Relaxed surfaces of RaNaP (P63/mmc)

Miller indices refer to the conventional cell with roughly a = 4.9 Å, c = 8.6 Å. A slab's termination, or an adsorbate's site, needn't be the most stable one. Unless it was free, the lattice is the bulk crystal's, which may come from another functional.

A (10-11) slab (16 Na, 16 P and 16 Ra atoms), relaxed in r2SCAN with the first 18 atoms held:
48
Lattice="4.9282 0 0 0 19.4686 0 0 0 31.2635" pbc="T T F"
P 0 8.581 13.394
P 2.464 18.316 13.394
Ra 2.464 5.992 13.714
Ra 0 15.726 13.714
P 0 3.402 14.033
P 2.464 13.137 14.033
Na 2.464 2.779 15.312
Na 0 12.513 15.312
Ra 0 0.189 15.632
Ra 2.464 9.923 15.632
Na 0 7.334 15.951
Na 2.464 17.068 15.951
P 2.464 6.71 17.23
P 0 16.444 17.23
Ra 0 4.121 17.55
Ra 2.464 13.855 17.55
P 2.464 1.531 17.869
P 0 11.265 17.869
Na 2.464 0.999 8.289
Ra 0 4.331 8.743
Na 0 12.902 8.749
Ra 0 8.939 8.975
P 0 1.191 9.588
P 2.464 10.981 9.639
P 2.464 6.057 10.007
Ra 2.464 17.185 10.046
P 0 15.199 10.424
Na 2.464 13.821 10.964
Na 0 6.414 11.486
Na 2.464 8.916 11.766
Ra 2.464 2.125 11.877
Na 0 18.925 12
Ra 0 11.716 12.08
Ra 2.464 17.865 19.184
Na 2.464 10.656 19.263
Ra 0 7.987 19.386
Na 0 1.197 19.498
Na 2.464 3.699 19.777
Na 0 15.76 20.299
P 2.464 14.382 20.84
Ra 0 12.396 21.217
P 0 4.055 21.257
P 0 18.6 21.625
P 2.464 8.921 21.676
Ra 2.464 1.174 22.289
Ra 2.464 5.781 22.52
Na 2.464 16.679 22.515
Na 0 9.114 22.974

A (10-11) slab (8 Na, 8 P and 8 Ra atoms), relaxed in r2SCAN with the first 9 atoms held:
24
Lattice="4.9282 0 0 2.4641 9.7343 0 0 0 30.9438" pbc="T T F"
P 4.928 8.581 13.394
Ra 2.464 5.992 13.714
P 4.928 3.402 14.033
Na 2.464 2.779 15.312
Ra 4.928 0.189 15.632
Na 4.928 7.334 15.951
P 2.464 6.71 17.23
Ra 4.928 4.121 17.55
P 2.464 1.531 17.869
Na 2.465 0.959 7.946
Ra 4.929 3.901 8.286
P 4.929 0.846 9.541
P 2.465 5.294 10.095
Ra 4.927 7.897 10.067
Na 4.928 4.74 11.606
Ra 2.464 2.117 11.792
Na 2.464 9.391 12.218
Na 4.928 0.673 19.107
Ra 4.928 7.711 19.518
P 4.928 4.608 20.926
Ra 2.464 2.365 21.173
P 2.465 9.111 21.599
Na 2.464 6.048 21.713
Na 4.929 8.665 22.994

A (10-12) slab (10 Na, 10 P and 10 Ra atoms), relaxed in r2SCAN with the first 6 atoms held:
30
Lattice="4.9282 0 0 0 12.2231 0 0 0 29.1576" pbc="T T F"
P 0 0.723 14.07
Na 2.464 6.834 14.07
Ra 2.464 3.282 14.579
Ra 0 9.393 14.579
P 0 5.841 15.088
Na 2.464 11.952 15.088
Na 2.464 0.2 7.717
Ra 2.464 8.89 8.234
P 0 6.802 8.389
Ra 0 3.147 8.76
Na 2.464 5.655 8.908
P 0 11.985 8.944
Na 0 9.63 10.695
P 2.464 3.587 10.93
Ra 2.464 0.015 11.445
Ra 0 6.312 11.578
P 2.464 8.833 12.011
Na 0 2.646 12.102
Na 0 3.917 17.055
P 2.464 9.953 17.147
Ra 0 0.251 17.58
Ra 2.464 6.549 17.713
P 2.464 2.976 18.228
Na 0 9.157 18.462
P 0 6.801 20.214
Na 2.464 0.908 20.25
Ra 0 3.416 20.397
P 0 11.984 20.768
Ra 2.464 9.896 20.923
Na 2.464 6.363 21.441

A (0001) slab (8 Na, 8 P and 8 Ra atoms), relaxed in r2SCAN with the first 14 atoms held:
24
Lattice="4.9282 0 0 0 8.5359 0 0 0 33.4176" pbc="T T F"
Ra 0 0 12.334
Ra 2.464 4.268 12.334
P 2.464 1.423 14.522
Na 0 2.845 14.522
P 0 5.691 14.522
Na 2.464 7.113 14.522
Ra 0 0 16.709
Ra 2.464 4.268 16.709
Na 2.464 1.423 18.896
P 0 2.845 18.896
Na 0 5.691 18.896
P 2.464 7.113 18.896
Ra 0 0 21.083
Ra 2.464 4.268 21.083
Ra 0 0.247 8.32
Na 0 5.354 9.531
P 2.464 7.331 9.843
Na 2.464 1.676 10.217
P 0 2.726 10.458
P 2.464 1.542 22.96
Na 0 2.592 23.201
P 0 5.473 23.575
Na 2.464 7.45 23.887
Ra 2.464 4.021 25.098

A (10-13) slab (20 Na, 20 P and 20 Ra atoms), relaxed in r2SCAN with the first 18 atoms held:
60
Lattice="9.8564 0 0 2.4641 15.5074 0 0 0 27.9592" pbc="T T F"
P 2.464 7.344 12.575
P 7.392 7.344 12.575
Ra 2.464 10.928 12.776
Ra 7.392 10.928 12.776
P 2.464 14.511 12.976
P 7.392 14.511 12.976
Na 4.928 13.336 13.779
Na 9.856 13.336 13.779
Ra 2.464 1.412 13.98
Ra 7.392 1.412 13.98
Na 2.464 4.995 14.18
Na 7.392 4.995 14.18
P 4.928 3.82 14.983
P 9.856 3.82 14.983
Ra 4.928 7.404 15.184
Ra 9.856 7.404 15.184
P 4.928 10.987 15.384
P 9.856 10.987 15.384
Ra 9.869 2.59 8.3
P 9.855 5.683 8.393
Na 2.917 4.515 8.516
Na 6.94 4.499 8.524
P 4.932 6.416 8.768
Ra 7.61 7.955 9.047
Ra 2.249 7.955 9.057
Na 2.507 11.568 9.083
Na 7.352 11.573 9.091
P 9.859 11.017 10.216
P 4.927 11.21 10.374
P 7.52 2.346 10.523
P 2.345 2.416 10.569
Ra 4.918 14.434 10.639
Ra 9.873 14.367 10.626
Na 4.931 1.499 10.942
Na 4.928 8.436 11.326
Ra 9.864 4.98 11.544
Na 9.856 1.43 11.615
Ra 4.911 4.968 11.556
Na 9.858 8.617 11.844
Na 7.39 9.715 16.115
Na 4.929 1.394 16.344
Ra 2.482 13.363 16.404
Ra 7.385 13.351 16.415
Na 2.464 9.896 16.633
Na 9.853 1.325 17.018
Ra 2.474 3.897 17.32
Ra 7.376 3.964 17.333
P 2.583 0.408 17.39
P 7.265 0.478 17.436
P 2.465 7.121 17.585
P 7.39 7.314 17.743
Na 4.885 6.763 18.876
Na 9.897 6.758 18.868
Ra 5.143 10.376 18.902
Ra 9.639 10.377 18.912
P 2.46 11.916 19.191
Na 4.475 13.816 19.443
Na 10.308 13.832 19.435
P 7.394 12.648 19.566
Ra 4.915 0.234 19.659
